Relaxed crystal structures

Y2CoSe (Cmcm), relaxed in r2SCAN:
{"group": "Cmcm", "cell": {"a": 4.071, "b": 22.539, "c": 3.978}, "sites": [["Y", "4c", 0, 0.0649, 0.25], ["Y", "4c", 0, 0.3214, 0.25], ["Co", "4c", 0, 0.4755, 0.25], ["Se", "4c", 0, 0.193, 0.25]]}

LiCoMn2S4 (I-42m), relaxed in r2SCAN:
{"group": "I-42m", "cell": {"a": 5.508, "c": 10.422}, "sites": [["Co", "2a", 0, 0, 0], ["Li", "2b", 0, 0, 0.5], ["Mn", "4d", 0, 0.5, 0.25], ["S", "8i", 0.235, 0.235, 0.1228]]}

LiMgCo2Mn4S8 (P-42m), relaxed in r2SCAN:
{"group": "P-42m", "cell": {"a": 5.501, "c": 10.755}, "sites": [["Co", "1a", 0, 0, 0], ["Co", "1b", 0.5, 0.5, 0.5], ["Li", "1c", 0, 0, 0.5], ["Mg", "1d", 0.5, 0.5, 0], ["Mn", "4m", 0, 0.5, 0.2558], ["S", "4n", 0.2366, 0.2366, 0.1244], ["S", "4n", 0.7358, 0.7358, 0.62]]}

NaCoMn2S4 (Pmn21), relaxed in r2SCAN:
{"group": "Pmn2_1", "cell": {"a": 8.118, "b": 6.664, "c": 6.38}, "sites": [["Na", "2a", 0, 0.8341, 0], ["Co", "2a", 0, 0.1845, 0.5102], ["Mn", "4b", 0.2534, 0.3289, 0.0046], ["S", "2a", 0, 0.8562, 0.4342], ["S", "2a", 0, 0.2194, 0.8569], ["S", "4b", 0.2159, 0.3411, 0.3726]]}

LiCdCo2Mn4S8 (P-42m), relaxed in r2SCAN:
{"group": "P-42m", "cell": {"a": 5.542, "c": 10.745}, "sites": [["Co", "1a", 0, 0, 0], ["Co", "1b", 0.5, 0.5, 0.5], ["Li", "1c", 0, 0, 0.5], ["Cd", "1d", 0.5, 0.5, 0], ["Mn", "4m", 0, 0.5, 0.2583], ["S", "4n", 0.2292, 0.2292, 0.1289], ["S", "4n", 0.7354, 0.7354, 0.619]]}

LiCd3Co4Mn8S16 (P-4m2), relaxed in r2SCAN:
{"group": "P-4m2", "cell": {"a": 7.861, "c": 10.896}, "sites": [["Li", "1a", 0, 0, 0], ["Cd", "1b", 0.5, 0.5, 0], ["Cd", "2g", 0, 0.5, 0.5008], ["Co", "2g", 0, 0.5, -0.0047], ["Co", "1c", 0.5, 0.5, 0.5], ["Co", "1d", 0, 0, 0.5], ["Mn", "8l", 0.2496, 0.245, 0.2459], ["S", "4j", 0.2627, 0, 0.1198], ["S", "4k", 0.2281, 0.5, 0.1253], ["S", "4j", 0.2295, 0, 0.6264], ["S", "4k", 0.2709, 0.5, 0.6274]]}

LiMg3Co4Mn8S16 (P-4m2), relaxed in r2SCAN:
{"group": "P-4m2", "cell": {"a": 7.775, "c": 10.924}, "sites": [["Li", "1a", 0, 0, 0], ["Mg", "1b", 0.5, 0.5, 0], ["Mg", "2g", 0, 0.5, 0.5007], ["Co", "2g", 0, 0.5, -0.005], ["Co", "1c", 0.5, 0.5, 0.5], ["Co", "1d", 0, 0, 0.5], ["Mn", "8l", 0.2497, 0.2467, 0.2472], ["S", "4j", 0.2614, 0, 0.121], ["S", "4k", 0.2359, 0.5, 0.1217], ["S", "4j", 0.2373, 0, 0.6227], ["S", "4k", 0.2637, 0.5, 0.6231]]}
